Relaxed structures: F-43m ZnTe(110) on Pm-3m BaSnO3(110)

1 cell of ZnTe(110) on 1 of BaSnO3(110), with [1-10] along [001]; the film is strained by −4.2% and −4.2% in the plane and +3.4% along its normal. The learned potential PET-MAD placed the film on the substrate, for up to three pairs of terminations. DFT then relaxed up to 6 Å on each side of the interface, with the rest of the substrate held and the rest of the film rigid, and the same atoms of each slab alone.

The interface (7 Ba, 21 O, 7 Sn, 9 Te and 9 Zn atoms), relaxed in r2SCAN+rVV10:
53
Lattice="4.1233 0 0 0 5.8312 0 0 0 53.76" pbc="T T F"
O 2.063 4.471 7.008
Ba 0.001 5.684 8.016
O 0.001 2.621 8.16
Sn 2.063 2.974 8.257
O 2.062 1.304 9.456
O 2.058 4.23 9.828
O 4.123 0.017 11.087
Ba 4.121 2.889 11.138
Sn 2.061 5.826 11.091
O 2.062 1.458 12.56
O 2.062 4.373 12.56
Ba 0 0 14.018
O 0 2.916 14.018
Sn 2.062 2.916 14.018
O 2.062 1.458 15.476
O 2.062 4.373 15.476
O 0 0 16.933
Sn 2.062 0 16.933
Ba 0 2.916 16.933
O 2.062 1.458 18.391
O 2.062 4.373 18.391
Ba 0 0 19.849
O 0 2.916 19.849
Sn 2.062 2.916 19.849
O 2.062 1.458 21.307
O 2.062 4.373 21.307
Ba 4.123 2.904 22.724
O 0 0.021 22.759
Sn 2.062 5.824 22.771
O 2.06 4.286 24.101
O 2.062 1.278 24.413
O 0 2.803 25.48
Sn 2.061 2.932 25.591
Ba 0.002 5.685 25.797
O 2.07 4.344 26.983
Te 0.039 1.818 28.678
Zn 2.099 3.452 28.741
Zn 0.044 0.549 30.942
Te 2.105 4.819 30.949
Te 0.042 1.893 33.182
Zn 2.104 3.438 33.164
Zn 0.043 0.516 35.398
Te 2.104 4.804 35.399
Te 0.043 1.889 37.623
Zn 2.105 3.431 37.622
Zn 0.043 0.516 39.846
Te 2.104 4.804 39.847
Zn 2.102 3.407 42.025
Te 0.04 1.856 42.103
Te 2.1 4.803 44.23
Zn 0.039 0.541 44.408
Zn 2.09 2.932 45.97
Te 0.03 1.684 46.766

The strained slab of F-43m ZnTe(110) alone (9 Te and 9 Zn atoms), relaxed in r2SCAN+rVV10:
18
Lattice="4.1233 0 0 0 5.8312 0 0 0 32" pbc="T T F"
Te 0.037 1.655 6.856
Zn 2.097 2.906 7.652
Zn 0.042 0.515 9.215
Te 2.103 4.777 9.391
Te 0.043 1.833 11.521
Zn 2.105 3.384 11.597
Zn 0.044 0.491 13.776
Te 2.105 4.78 13.777
Te 0.044 1.865 16
Zn 2.106 3.407 16
Zn 0.044 0.491 18.224
Te 2.105 4.78 18.224
Zn 2.103 3.382 20.403
Te 0.041 1.831 20.481
Te 2.101 4.778 22.608
Zn 0.04 0.517 22.786
Zn 2.091 2.907 24.347
Te 0.031 1.66 25.144
